Relaxed point defects in Ge15Si2 (F-43m)

Each is one defect in a periodic cell, named by the atoms that it adds and removes. Nearby atoms may have rearranged, and its site needn't be the most stable one. Unless it was free, the lattice is the bulk crystal's, which may come from another functional.

One interstitial Si atom (Ge60Si9, charge -3, atomic moments summing to 0.5 μB), loosely relaxed in r2SCAN:
69
Lattice="-7.5898 -7.5898 0 7.5898 -7.5898 0 0 0 15.1795" pbc="T T T"
Ge -0.011 -15.162 0.066
Ge -2.935 -10.529 0.126
Ge 2.897 -4.673 0.119
Ge 0.874 -11.484 0.936
Ge 3.884 -8.466 0.921
Ge -0.901 -3.686 0.927
Ge -3.913 -6.707 0.952
Si 6.182 -8.967 1.439
Si 1.387 -13.773 1.462
Ge -2.39 -10.004 2.447
Ge 2.371 -5.193 2.453
Ge -0.051 -10.514 2.983
Ge -2.93 -7.657 2.971
Ge 2.907 -7.535 2.972
Ge 0.037 -4.661 2.969
Ge 6.697 -8.468 3.738
Ge 0.879 -14.283 3.753
Ge 0.849 -8.445 3.94
Ge -0.936 -6.676 3.933
Ge 3.775 -3.788 3.865
Ge -0.062 -12.252 4.725
Ge -4.632 -7.528 4.72
Ge 4.657 -7.535 4.718
Ge -3.751 -4.647 4.72
Ge 0.066 -2.917 4.712
Ge -5.203 -9.921 5.252
Ge 5.194 -5.202 5.258
Si 1.369 -8.98 6.238
Si -1.48 -6.145 6.189
Ge 3.665 -8.493 6.745
Ge -0.906 -3.895 6.738
Ge 0.905 -11.295 6.755
Ge -3.682 -6.747 6.821
Si -4.622 -4.66 7.492
Ge -0.055 -7.578 7.597
Ge 4.656 -4.69 7.584
Ge 2.903 -2.953 7.572
Ge -2.951 -2.958 7.659
Ge -0.886 -11.297 8.513
Ge 3.663 -6.732 8.512
Ge 0.858 -3.916 8.507
Ge -3.716 -8.534 8.565
Si -1.395 -8.992 9.02
Si 1.356 -6.231 9.005
Ge -5.194 -5.195 9.87
Ge 5.182 -9.99 10.003
Ge 0.086 -12.268 10.541
Ge -0.072 -2.926 10.55
Ge 4.654 -7.671 10.561
Ge -4.685 -7.51 10.571
Ge -0.886 -8.469 11.322
Ge 0.865 -6.708 11.315
Ge 3.759 -11.41 11.378
Ge 6.691 -6.708 11.535
Ge 0.865 -0.873 11.545
Ge 0.04 -10.526 12.292
Ge 2.897 -7.668 12.304
Ge -2.931 -7.524 12.316
Ge -0.074 -4.66 12.3
Ge 2.372 -10.007 12.821
Ge -2.409 -5.183 12.821
Si 6.186 -6.2 13.838
Si 1.372 -1.377 13.852
Ge -0.89 -11.483 14.349
Ge 3.882 -6.712 14.339
Ge -3.911 -8.469 14.367
Ge 0.858 -3.691 14.354
Ge 2.912 -10.519 15.163
Ge -2.936 -4.674 15.165
